Relaxed structures from a DFT study of Cr on Al's site in InAl7N8 (Cm)

They can include metastable forms and reference structures, such as a clean host or a free molecule. Learned potentials proposed many of the starting structures, and made any amorphous part.

A periodic cell (Al27CrIn4N32, charge +2, atomic moments summing to 0.9 μB), relaxed in r2SCAN:
64
Lattice="-5.0701 6.3149 5.4776 5.0701 6.3149 -5.4776 -5.1002 6.3149 -5.4806" pbc="T T T"
Al -0.036 11.035 -8.199
N -0.738 9.468 -7.441
Al -2.612 9.465 -7.349
Al -2.517 12.628 -7.304
N -0.588 12.632 -7.295
Al -2.619 15.789 -7.305
In 0.004 9.493 -5.507
N 2.105 9.469 -5.46
In -5.084 12.631 -5.481
N -2.972 12.621 -5.475
N -3.16 15.798 -5.453
N 1.909 6.321 -5.444
N -2.941 6.374 -5.423
N -3.141 9.42 -5.407
Al -0.031 12.639 -5.44
Al -5.112 15.783 -5.439
N -0.79 7.785 -4.463
Cr -2.584 7.891 -4.529
Al 2.531 7.894 -4.514
N -5.76 7.997 -4.468
N -5.749 10.939 -4.468
Al -2.52 11.088 -4.49
N -0.652 11.156 -4.46
Al -2.546 14.206 -4.521
N -5.752 14.319 -4.468
N -5.745 17.255 -4.468
N -3.169 7.923 -2.787
N -3.192 4.711 -2.703
Al -0.016 4.757 -2.717
N 1.898 4.752 -2.707
Al -5.148 7.902 -2.727
Al -0.028 7.878 -2.679
N 1.876 7.877 -2.718
Al -5.103 11.03 -2.725
N -3.187 11.042 -2.709
Al 0.001 11.072 -2.719
Al -5.095 14.228 -2.732
N -3.184 14.225 -2.712
N -0.726 6.316 -1.961
N -5.796 9.467 -1.964
N -0.706 12.629 -1.958
Al -7.571 12.647 -1.872
Al -2.503 3.145 -1.821
N -0.576 3.16 -1.81
Al -2.595 6.273 -1.809
Al -2.476 9.521 -1.812
N -0.575 9.479 -1.816
N -5.671 12.634 -1.81
Al -2.605 12.64 -1.824
Al -0.08 3.152 0.036
N -3.15 6.323 0.02
In -5.075 9.469 -0.004
N -2.962 9.474 -0.001
Al -5.084 12.603 0.008
In -0.025 12.626 -0.004
Al -2.527 7.898 0.946
Al -2.532 4.742 0.96
N -5.741 7.785 1.014
Al -7.61 11.012 0.994
Al -2.535 11.047 0.958
N -5.745 11.18 1.012
N -3.158 4.765 2.78
Al -5.09 7.879 2.751
N -3.175 7.877 2.762

A periodic cell (Al27CrIn4N32, charge +3), relaxed in r2SCAN:
64
Lattice="-5.0701 6.3149 5.4776 5.0701 6.3149 -5.4776 -5.1002 6.3149 -5.4806" pbc="T T T"
Al -0.014 10.981 -8.237
N -0.738 9.483 -7.425
N -0.578 12.725 -7.357
Al -2.626 9.475 -7.317
Al -2.597 12.635 -7.314
Al -2.706 15.781 -7.3
N -2.989 6.318 -5.468
Al -5.088 9.526 -5.478
N -3.174 9.479 -5.453
In 0.016 9.47 -5.483
N 2.145 9.452 -5.457
In -5.09 12.633 -5.485
N -2.965 12.629 -5.486
N -3.157 15.793 -5.457
Al -0.036 6.319 -5.437
N 1.929 6.322 -5.443
Al -5.12 15.778 -5.442
Al -2.539 7.903 -4.606
N -0.688 7.789 -4.459
Al 2.463 7.882 -4.508
N -5.756 10.922 -4.451
Al -2.534 11.058 -4.532
N -0.659 11.161 -4.478
Al -2.558 14.209 -4.52
N -5.748 14.316 -4.464
N -5.767 17.261 -4.471
N -5.705 7.998 -4.349
N -3.196 4.713 -2.711
Al -0.029 4.758 -2.725
N 1.892 4.763 -2.713
Cr -5.103 7.903 -2.716
N -3.326 7.925 -2.723
Al -0.042 7.881 -2.721
N 1.878 7.881 -2.711
N -3.181 11.042 -2.718
Al -5.068 11.09 -2.746
Al -0.017 11.074 -2.731
Al -5.104 14.227 -2.718
N -3.196 14.23 -2.716
N -0.748 6.324 -1.962
N -5.756 9.374 -2.018
N -0.723 12.646 -1.964
Al -2.499 3.139 -1.825
N -0.578 3.157 -1.807
Al -2.608 6.246 -1.785
N -0.587 9.477 -1.818
Al -2.48 9.553 -1.792
Al -7.588 12.635 -1.832
N -5.668 12.618 -1.803
Al -2.611 12.653 -1.825
N -3.157 6.309 0.032
In -5.057 9.471 0.034
N -2.962 9.47 0.003
In 0.022 12.586 -0.041
Al -5.078 6.33 0.1
Al -2.534 4.724 0.968
N -5.749 7.793 1.013
Al -2.522 7.894 0.963
Al -7.619 11.053 0.953
Al -2.544 11.055 0.96
N -5.744 11.161 1
N -3.16 4.746 2.775
Al -5.076 7.887 2.757
N -3.167 7.877 2.762

A periodic cell (Al27CrIn4N32, charge +1, atomic moments summing to 1.8 μB), relaxed in r2SCAN:
64
Lattice="-5.0701 6.3149 5.4776 5.0701 6.3149 -5.4776 -5.1002 6.3149 -5.4806" pbc="T T T"
Al -0.019 11.009 -8.204
N -0.732 9.474 -7.421
Al -2.62 9.473 -7.296
Al -2.547 12.624 -7.289
N -0.594 12.632 -7.283
Al -2.662 15.788 -7.289
N -2.976 6.316 -5.46
In 0.007 9.475 -5.472
N 2.12 9.468 -5.452
In -5.088 12.64 -5.478
N -2.974 12.63 -5.46
Al -0.034 6.316 -5.429
N 1.922 6.318 -5.434
Al -5.101 9.503 -5.442
N -3.165 9.476 -5.44
Al -0.02 12.631 -5.398
Al -5.122 15.785 -5.429
N -3.165 15.788 -5.44
N -0.669 7.788 -4.454
Al -2.541 7.896 -4.538
Al 2.505 7.892 -4.507
N -5.748 10.948 -4.456
Al -2.541 11.055 -4.513
N -0.664 11.159 -4.453
Al -2.548 14.209 -4.509
N -5.75 14.319 -4.453
N -5.753 17.259 -4.456
N -5.745 8.007 -4.437
N -3.184 4.715 -2.702
Al -0.021 4.754 -2.712
N 1.897 4.756 -2.7
Cr -5.121 7.912 -2.705
N -3.202 7.915 -2.705
Al -0.022 7.876 -2.712
N 1.899 7.874 -2.698
N -3.182 11.036 -2.701
Al -5.084 11.063 -2.729
Al -0.017 11.07 -2.71
Al -5.098 14.227 -2.711
N -3.185 14.228 -2.701
N -0.727 6.318 -1.952
N -5.801 9.465 -1.958
N -0.718 12.635 -1.944
Al -2.498 3.152 -1.811
N -0.576 3.156 -1.798
Al -2.607 6.293 -1.801
Al -2.493 9.498 -1.8
N -0.58 9.471 -1.805
Al -7.585 12.631 -1.817
N -5.664 12.626 -1.802
Al -2.606 12.637 -1.813
N -3.152 6.314 0.043
In -5.063 9.471 0.025
N -2.961 9.473 0.021
In -10.147 12.611 -0.007
Al -2.527 4.735 0.971
N -5.738 7.787 1.027
Al -2.525 7.894 0.973
Al -7.615 11.051 0.964
Al -2.532 11.053 0.97
N -5.737 11.159 1.018
N -3.168 4.752 2.779
Al -5.082 7.879 2.771
N -3.169 7.876 2.779

A periodic cell (Al27CrIn4N32, charge -1, atomic moments summing to 3.2 μB), relaxed in r2SCAN:
64
Lattice="-5.0701 6.3149 5.4776 5.0701 6.3149 -5.4776 -5.1002 6.3149 -5.4806" pbc="T T T"
Al -0.034 11.001 -8.205
N -0.744 9.44 -7.451
Al -2.627 9.468 -7.311
Al -2.52 12.6 -7.294
Al -2.651 15.816 -7.307
N -0.638 12.445 -7.217
N -2.971 6.316 -5.473
Al -0.039 6.308 -5.452
N 1.905 6.313 -5.451
N -3.165 9.474 -5.452
In -0.024 9.493 -5.496
N 2.08 9.491 -5.476
N -2.992 12.631 -5.46
In -5.089 6.347 -5.445
Al -5.129 9.482 -5.444
Al -0.037 12.622 -5.439
Al -5.125 15.795 -5.443
N -3.182 15.788 -5.443
N -5.812 8.04 -4.55
N -0.646 7.787 -4.48
Al -2.53 7.892 -4.52
Al 2.528 7.906 -4.534
N -5.754 10.967 -4.484
Al -2.552 11.055 -4.516
Al -2.55 14.21 -4.523
N -5.757 14.321 -4.476
N -5.758 17.256 -4.471
N -0.681 11.158 -4.44
N -3.181 4.71 -2.722
Al -0.019 4.744 -2.743
N 1.888 4.742 -2.719
N -3.042 7.911 -2.704
Al -0.019 7.874 -2.728
N 1.908 7.872 -2.703
N -3.189 11.042 -2.708
Al -5.108 11.077 -2.738
Al -0.027 11.079 -2.71
Al -5.103 14.223 -2.734
N -3.188 14.228 -2.711
Cr -5.08 7.887 -2.587
N -0.704 6.302 -1.973
N -5.882 9.639 -1.95
N -0.719 12.631 -1.942
Al -2.5 3.16 -1.822
N -0.584 3.166 -1.829
Al -2.597 6.311 -1.828
Al -2.487 9.473 -1.82
N -0.562 9.478 -1.81
Al -7.592 12.634 -1.83
Al -2.602 12.634 -1.818
N -5.672 12.662 -1.824
In -5.072 9.435 -0.062
N -3.148 6.314 0.03
In 0.007 6.325 -0.025
N -2.955 9.48 0.011
Al -7.605 11.048 0.947
Al -2.535 4.741 0.956
N -5.749 7.779 1.023
Al -2.538 7.897 0.95
N -5.729 11.145 0.995
Al -2.539 11.053 0.955
N -3.198 4.776 2.755
Al -5.097 7.876 2.762
N -3.182 7.877 2.761

A periodic cell (Al27CrIn4N32, charge -3, atomic moments summing to 3.2 μB), relaxed in r2SCAN:
64
Lattice="-5.0701 6.3149 5.4776 5.0701 6.3149 -5.4776 -5.1002 6.3149 -5.4806" pbc="T T T"
Al -0.017 11.034 -8.178
N -0.729 9.442 -7.454
Al -2.612 9.477 -7.317
Al -2.498 12.638 -7.294
Al -2.823 15.816 -7.303
N -0.655 12.457 -7.214
N -3.142 9.473 -5.463
In -0.014 9.518 -5.493
N 2.087 9.491 -5.46
N -3 12.648 -5.46
N 1.921 6.313 -5.438
In -5.053 6.367 -5.421
Al -5.11 9.476 -5.42
N -3.27 15.777 -5.419
Al -2.483 7.871 -4.561
N -0.61 7.767 -4.54
Al 2.541 7.913 -4.492
N -5.797 8.042 -4.537
N -5.744 10.976 -4.505
Al -2.551 11.072 -4.522
N -0.688 11.191 -4.464
Al -2.578 14.224 -4.509
N -5.739 14.284 -4.447
N -5.715 17.306 -4.433
Al -0.004 4.71 -2.774
N -2.889 7.848 -2.782
Al -0.095 7.858 -2.751
N -3.16 4.69 -2.717
N 1.896 4.752 -2.705
N 1.819 7.853 -2.71
Al -5.128 11.005 -2.734
N -3.183 11.063 -2.717
Al -0.087 11.093 -2.718
Al -5.094 14.207 -2.716
N -3.194 14.231 -2.68
Cr -4.96 8.127 -2.535
N -0.694 6.255 -1.992
N -6.159 9.718 -2.021
N -0.728 12.636 -1.907
Al -2.487 3.154 -1.804
N -0.572 3.161 -1.808
Al -2.586 6.296 -1.84
Al -2.598 9.425 -1.796
N -0.591 9.479 -1.826
Al -7.588 12.604 -1.841
N -5.665 12.641 -1.835
Al -2.603 12.633 -1.803
In -4.997 9.304 -0.217
N -3.122 6.311 0.036
In 0.012 6.324 -0.048
Al -5.106 6.391 0.006
N -8.01 12.601 -0.011
Al -5.09 12.574 0.008
N -2.741 9.514 0.1
Al -0.135 9.487 0.055
Al -7.586 11.003 0.927
N -5.693 11.062 0.947
Al -2.528 4.736 0.979
Al -2.518 7.896 0.968
Al -2.492 11.083 0.991
N -5.801 7.785 1.089
N -3.287 4.818 2.732
Al -5.103 7.874 2.778
N -3.179 7.874 2.779

A periodic cell (Al27CrIn4N32, charge -2, atomic moments summing to 3.8 μB), relaxed in r2SCAN:
64
Lattice="-5.0701 6.3149 5.4776 5.0701 6.3149 -5.4776 -5.1002 6.3149 -5.4806" pbc="T T T"
Al -0.039 11.028 -8.195
N -0.738 9.438 -7.461
Al -2.619 9.477 -7.318
Al -2.525 12.618 -7.291
Al -2.678 15.805 -7.304
N -0.7 12.389 -7.162
N 1.905 6.309 -5.452
N -3.156 9.48 -5.464
In -0.028 9.514 -5.506
N 2.072 9.498 -5.476
In -5.076 6.358 -5.403
Al -5.122 9.478 -5.439
N -3.012 12.641 -5.446
Al -0.045 12.636 -5.446
Al -5.132 15.799 -5.432
N -3.2 15.784 -5.429
N -5.832 8.053 -4.573
N -0.618 7.784 -4.517
Al -2.5 7.895 -4.538
Al 2.52 7.909 -4.518
N -5.753 10.965 -4.486
Al -2.554 11.061 -4.516
Al -2.558 14.212 -4.514
N -5.763 14.319 -4.472
N -5.765 17.256 -4.464
N -0.686 11.166 -4.427
Al -0.018 4.737 -2.755
N -3.178 4.71 -2.724
N 1.88 4.742 -2.724
N -2.893 7.932 -2.739
Al -0.063 7.873 -2.738
N 1.859 7.873 -2.705
Al -5.115 11.045 -2.734
N -3.188 11.045 -2.705
Al -0.029 11.089 -2.702
Al -5.101 14.219 -2.732
N -3.188 14.228 -2.7
Cr -5.005 7.866 -2.601
N -0.701 6.282 -1.975
N -5.95 9.663 -1.935
N -0.714 12.634 -1.919
Al -2.5 3.165 -1.817
N -0.584 3.17 -1.828
Al -2.602 6.329 -1.846
Al -2.475 9.476 -1.824
N -0.546 9.494 -1.797
Al -7.587 12.626 -1.837
Al -2.598 12.633 -1.809
N -5.668 12.656 -1.838
In -5.07 9.389 -0.104
N -3.142 6.313 0.031
In -0.003 6.326 -0.028
N -2.944 9.485 0.014
N -8.025 12.625 -0.005
Al -5.102 12.607 0.011
Al -2.541 7.898 0.947
Al -7.595 11.041 0.943
Al -2.533 4.739 0.958
N -5.762 7.775 1.049
N -5.719 11.123 0.979
Al -2.541 11.058 0.957
N -3.211 4.784 2.748
Al -5.098 7.876 2.776
N -3.181 7.879 2.76

A periodic cell (Al27CrIn4N32, atomic moments summing to 2.6 μB), relaxed in r2SCAN:
64
Lattice="-5.0701 6.3149 5.4776 5.0701 6.3149 -5.4776 -5.1002 6.3149 -5.4806" pbc="T T T"
Al -0.022 10.996 -8.185
N -0.736 9.447 -7.427
Al -2.619 9.466 -7.296
Al -2.522 12.603 -7.277
Al -2.643 15.799 -7.294
N -0.598 12.512 -7.211
In -5.088 6.335 -5.458
N -2.976 6.319 -5.458
In -0.011 9.481 -5.475
N 2.098 9.483 -5.46
N -2.98 12.629 -5.45
In -5.087 12.65 -5.489
Al -0.032 6.318 -5.435
N 1.921 6.32 -5.436
Al -5.108 9.51 -5.448
N -3.161 9.478 -5.441
Al -0.024 12.606 -5.397
Al -5.117 15.794 -5.424
N -3.165 15.79 -5.437
N -0.658 7.786 -4.455
Al -2.538 7.897 -4.516
Al 2.522 7.908 -4.515
N -5.772 8.057 -4.504
N -5.748 10.968 -4.47
Al -2.544 11.052 -4.505
Al -2.542 14.208 -4.512
N -5.753 14.326 -4.456
N -5.752 17.264 -4.452
N -0.672 11.148 -4.424
N -3.18 4.709 -2.704
N 1.896 4.746 -2.704
Al -0.018 4.753 -2.721
Cr -5.141 7.876 -2.685
N -3.145 7.903 -2.696
Al -0.013 7.872 -2.712
N 1.915 7.868 -2.693
N -3.183 11.037 -2.697
Al -5.094 11.064 -2.733
Al -0.017 11.072 -2.693
Al -5.097 14.22 -2.716
N -3.182 14.226 -2.703
N -0.718 6.312 -1.958
N -5.833 9.545 -1.966
N -0.715 12.638 -1.936
Al -2.498 3.156 -1.812
N -0.578 3.164 -1.814
Al -2.607 6.304 -1.81
Al -2.491 9.477 -1.809
N -0.569 9.471 -1.795
Al -7.587 12.633 -1.814
N -5.665 12.639 -1.807
Al -2.602 12.635 -1.81
N -3.148 6.313 0.046
In -5.077 9.469 -0.016
N -2.964 9.475 0.018
Al -2.527 4.74 0.97
N -5.732 7.783 1.022
Al -2.531 7.895 0.967
Al -7.612 11.054 0.965
Al -2.534 11.053 0.967
N -5.732 11.159 1.011
N -3.177 4.761 2.777
Al -5.085 7.881 2.768
N -3.172 7.875 2.775

A periodic cell (Al27CrIn4N32, charge +2, atomic moments summing to 0.9 μB), relaxed in r2SCAN:
64
Lattice="-5.0701 6.3149 5.4776 5.0701 6.3149 -5.4776 -5.1002 6.3149 -5.4806" pbc="T T T"
Al -0.022 10.998 -8.235
N -0.737 9.479 -7.437
Al -2.624 9.473 -7.317
Al -2.565 12.631 -7.316
N -0.567 12.68 -7.324
Al -2.686 15.781 -7.309
N -2.988 6.316 -5.478
N 1.923 6.319 -5.452
Al -5.091 9.514 -5.469
N -3.167 9.476 -5.457
In 0.009 9.473 -5.489
N 2.133 9.458 -5.466
N -2.966 12.629 -5.489
N -3.163 15.789 -5.463
Al -0.036 6.318 -5.445
Al -5.123 15.782 -5.449
Al -2.547 7.893 -4.578
N -0.684 7.787 -4.469
Al 2.481 7.883 -4.516
N -5.754 10.934 -4.465
Al -2.539 11.056 -4.534
N -0.663 11.162 -4.473
Al -2.557 14.208 -4.525
N -5.751 14.317 -4.472
N -5.764 17.261 -4.48
N -5.732 8.024 -4.387
N -3.194 4.714 -2.719
Al -0.028 4.755 -2.734
N 1.893 4.761 -2.717
Cr -5.114 7.904 -2.717
N -3.276 7.918 -2.726
Al -0.038 7.879 -2.73
N 1.881 7.874 -2.716
N -3.179 11.038 -2.721
Al -5.074 11.074 -2.749
Al -0.02 11.073 -2.728
Al -5.105 14.227 -2.727
N -3.194 14.228 -2.72
N -0.744 6.32 -1.973
N -5.791 9.417 -2.023
N -0.72 12.647 -1.96
Al -2.502 3.145 -1.831
N -0.579 3.159 -1.812
Al -2.613 6.271 -1.807
Al -2.496 9.515 -1.808
N -0.59 9.473 -1.823
Al -7.588 12.634 -1.837
N -5.668 12.62 -1.814
Al -2.61 12.645 -1.832
N -3.155 6.311 0.026
In 0.011 6.323 -0.015
In -5.066 9.467 0.006
N -2.968 9.472 0.001
In 0.018 12.605 -0.023
Al -5.087 6.325 0.079
Al -7.623 11.051 0.945
Al -2.534 4.729 0.958
N -5.747 7.792 1.009
Al -2.527 7.895 0.956
Al -2.542 11.052 0.952
N -5.745 11.157 0.991
N -3.167 4.749 2.767
Al -5.081 7.887 2.752
N -3.17 7.877 2.759

A periodic cell (Al55CrIn8N64, charge +3), relaxed in r2SCAN:
128
Lattice="-10.1702 -6.3149 -0.003 10.1702 -6.3149 0.003 0.0301 -6.3149 10.9582" pbc="T T T"
N -2.945 -9.492 0.017
N 1.916 -9.472 0.027
N -8.071 -6.317 0.006
Al -5.108 -6.318 0.033
N -3.16 -6.322 0.033
N 2.11 -6.32 0.01
Al 5.045 -6.318 0.028
N 7.022 -6.32 0.032
N -2.971 -3.168 0.008
Al -0.03 -3.175 0.027
N 1.919 -3.156 0.03
Al 2.559 -11.048 0.867
Al -7.614 -7.905 0.946
Al 2.564 -7.883 0.948
Al -2.637 -11.068 0.959
N -0.665 -8.03 1.03
Al -2.549 -7.895 0.955
Al 7.615 -7.91 0.953
N -5.743 -7.781 1.014
N 4.432 -7.787 1.013
N -5.769 -4.847 1.024
N 4.428 -4.849 1.01
Al -2.54 -4.742 0.957
Al 2.544 -4.737 0.952
N -0.662 -4.63 1.022
N -0.673 -1.691 1.01
N -0.615 -10.953 1.126
Al 0.027 -7.858 2.728
Al 0.011 -1.664 2.713
N -3.197 -11.07 2.762
Al 5.08 -11.068 2.758
Cr -0.017 -11.049 2.757
N 1.758 -11.026 2.758
N -8.274 -7.914 2.761
Al -5.104 -7.871 2.753
N -3.169 -7.885 2.771
N 1.909 -7.911 2.763
Al 5.072 -7.877 2.752
N 6.994 -7.879 2.766
N -3.183 -4.759 2.765
Al 5.037 -4.756 2.756
Al -0.006 -4.722 2.758
N 1.908 -4.719 2.766
N -0.659 -9.589 3.474
N -5.824 -6.303 3.518
N 4.379 -6.322 3.528
N -0.714 -3.153 3.528
Al -2.586 -12.631 3.647
N -0.56 -12.533 3.604
Al 2.493 -12.705 3.7
Al -7.574 -9.488 3.661
N -5.651 -9.467 3.664
Al -2.706 -9.483 3.661
N 4.499 -9.479 3.661
Al 7.566 -9.481 3.663
Al 2.616 -9.393 3.697
Al -2.498 -6.312 3.661
N -0.573 -6.335 3.666
Al 2.494 -6.299 3.666
N -2.939 -12.632 5.473
N 1.927 -12.629 5.507
In 5.106 -12.626 5.483
N -8.034 -9.473 5.484
Al -5.108 -9.472 5.523
N -3.132 -9.477 5.501
In 0.031 -9.471 5.541
N 2.12 -9.474 5.484
Al 5.082 -9.477 5.527
N 7.023 -9.474 5.504
N -2.96 -6.316 5.481
Al -0.004 -6.308 5.519
N 1.942 -6.317 5.506
In 5.1 -6.32 5.489
In 0.027 -3.169 5.483
Al 0.012 -12.625 5.597
Al -2.534 -14.218 6.436
Al 2.567 -14.224 6.449
Al -7.604 -11.052 6.435
Al -2.539 -11.057 6.447
Al 7.639 -11.053 6.438
Al -2.541 -7.885 6.438
Al 2.565 -7.883 6.447
N -0.651 -14.102 6.486
N -0.656 -11.161 6.5
Al 2.571 -11.049 6.452
N -5.725 -10.941 6.494
N 4.435 -10.939 6.494
N -5.73 -8.002 6.491
N 4.437 -8.011 6.495
N -0.657 -7.777 6.482
N -0.652 -4.851 6.492
N -3.166 -14.231 8.243
Al 0.003 -14.192 8.237
N 1.913 -14.192 8.244
Al 5.088 -14.226 8.24
N -8.252 -11.071 8.241
N 1.913 -11.071 8.242
Al -5.082 -11.036 8.239
N -3.168 -11.039 8.244
Al 5.086 -11.034 8.238
N 7 -11.034 8.244
N -3.167 -7.914 8.242
Al 0 -7.882 8.235
N 1.91 -7.877 8.244
Al 5.089 -7.915 8.241
Al 0.009 -4.753 8.225
Al 0.002 -11.07 8.257
N -0.701 -12.638 9.004
N -5.784 -9.474 9.002
N 4.386 -9.473 9.003
N -0.708 -6.305 9
Al -2.488 -15.795 9.125
Al 2.507 -15.788 9.111
Al -7.56 -12.633 9.114
N -5.648 -12.632 9.149
Al -2.593 -12.635 9.132
Al 2.605 -12.63 9.133
N 4.525 -12.631 9.145
Al 7.567 -12.629 9.123
Al -2.488 -9.476 9.131
N -0.565 -9.47 9.143
Al 2.498 -9.474 9.133
N -0.561 -15.798 9.153
In -5.045 -9.477 10.947
In 5.117 -9.47 10.948
In 0.041 -6.373 10.914
Al 0.032 -15.733 10.955
In 0.03 -12.626 10.952

A periodic cell (Al55CrIn8N64, charge +1, atomic moments summing to 1.8 μB), relaxed in r2SCAN:
128
Lattice="-10.1702 -6.3149 -0.003 10.1702 -6.3149 0.003 0.0301 -6.3149 10.9582" pbc="T T T"
N -2.959 -9.478 0.012
N 1.927 -9.47 0.027
Al -0.008 -9.443 0.022
N -8.057 -6.313 0.005
Al -5.108 -6.314 0.035
N -3.157 -6.316 0.029
N 2.119 -6.315 0.008
Al 5.057 -6.315 0.036
N 7.017 -6.315 0.032
N -2.967 -3.16 0.008
Al -0.022 -3.16 0.036
N 1.929 -3.156 0.029
Al 2.552 -11.05 0.931
Al -2.577 -11.055 0.956
N -0.656 -10.934 1.033
N -0.658 -8.006 1.017
Al -7.618 -7.895 0.952
Al -2.539 -7.892 0.955
Al 2.556 -7.887 0.954
Al 7.628 -7.9 0.959
N -5.743 -7.779 1.014
N 4.43 -7.781 1.017
N -5.752 -4.848 1.019
N 4.431 -4.847 1.017
Al -2.536 -4.736 0.957
Al 2.549 -4.737 0.956
N -0.658 -4.622 1.018
N -0.662 -1.69 1.017
Al 0.008 -7.883 2.742
Al 0.001 -1.625 2.745
N -3.176 -11.072 2.766
Cr -0.037 -11.037 2.763
N 1.877 -11.032 2.762
N -8.265 -7.913 2.763
Al -5.098 -7.872 2.755
N -3.176 -7.877 2.766
N 1.909 -7.91 2.765
Al 5.075 -7.876 2.758
N 6.992 -7.88 2.769
Al -5.091 -4.754 2.756
N -3.178 -4.756 2.765
Al 5.066 -4.756 2.76
Al -0.003 -4.719 2.757
N 1.913 -4.719 2.768
N -0.708 -9.483 3.513
N -5.805 -6.31 3.521
N 4.38 -6.316 3.529
N -0.708 -3.16 3.527
Al 2.486 -12.651 3.668
Al -2.526 -12.639 3.658
N -0.575 -12.629 3.664
Al -7.574 -9.476 3.656
N -5.651 -9.472 3.663
Al -2.641 -9.472 3.656
N 4.508 -9.475 3.664
Al 7.573 -9.477 3.66
Al 2.598 -9.45 3.666
Al -2.492 -6.313 3.657
N -0.569 -6.32 3.666
Al 2.493 -6.311 3.66
In -5.067 -12.631 5.483
N -2.95 -12.632 5.485
Al 0.002 -12.631 5.548
N 1.939 -12.63 5.509
In -10.145 -9.476 5.478
N -8.035 -9.472 5.485
Al -5.097 -9.471 5.519
N -3.138 -9.473 5.504
In 0.027 -9.474 5.5
N 2.129 -9.472 5.485
Al 5.078 -9.474 5.52
N 7.026 -9.474 5.508
In -5.065 -6.313 5.477
N -2.955 -6.315 5.484
Al -0.005 -6.313 5.518
N 1.945 -6.315 5.508
Al -2.525 -14.212 6.437
Al 2.567 -14.213 6.441
Al -2.528 -11.055 6.439
Al 7.647 -11.052 6.439
Al -7.604 -11.049 6.435
Al 2.567 -11.049 6.441
Al -2.528 -7.889 6.436
Al 2.566 -7.891 6.44
N -0.645 -14.1 6.494
N -0.648 -11.163 6.495
N -5.726 -10.937 6.495
N 4.44 -10.938 6.496
N -5.727 -8.005 6.494
N 4.441 -8.009 6.497
N -0.647 -7.782 6.49
N -0.644 -4.852 6.496
N -3.161 -14.229 8.245
Al 0.009 -14.189 8.238
N 1.923 -14.192 8.245
Al 5.093 -14.226 8.239
N -8.248 -11.069 8.242
Al 0.007 -11.069 8.241
N 1.922 -11.069 8.244
Al -5.077 -11.033 8.238
N -3.162 -11.034 8.244
Al 5.091 -11.032 8.238
N 7.007 -11.033 8.247
N -3.161 -7.911 8.243
Al 0.007 -7.879 8.238
N 1.921 -7.874 8.244
Al 5.093 -7.913 8.239
Al 0.01 -4.753 8.235
N -0.695 -12.63 9.003
N -5.777 -9.472 9.003
N 4.391 -9.472 9.005
N -0.696 -6.312 9.006
Al -2.479 -15.79 9.133
N -0.555 -15.79 9.149
Al 2.508 -15.787 9.127
Al -7.559 -12.629 9.126
N -5.641 -12.63 9.144
Al -2.585 -12.631 9.133
Al 2.61 -12.63 9.134
N 4.531 -12.63 9.146
Al 7.582 -12.628 9.132
Al -2.478 -9.473 9.133
N -0.557 -9.473 9.145
Al 2.502 -9.472 9.133
In 0.042 -6.335 10.945
In -5.05 -15.785 10.953
In 0.038 -12.623 10.953
In -5.047 -9.474 10.955
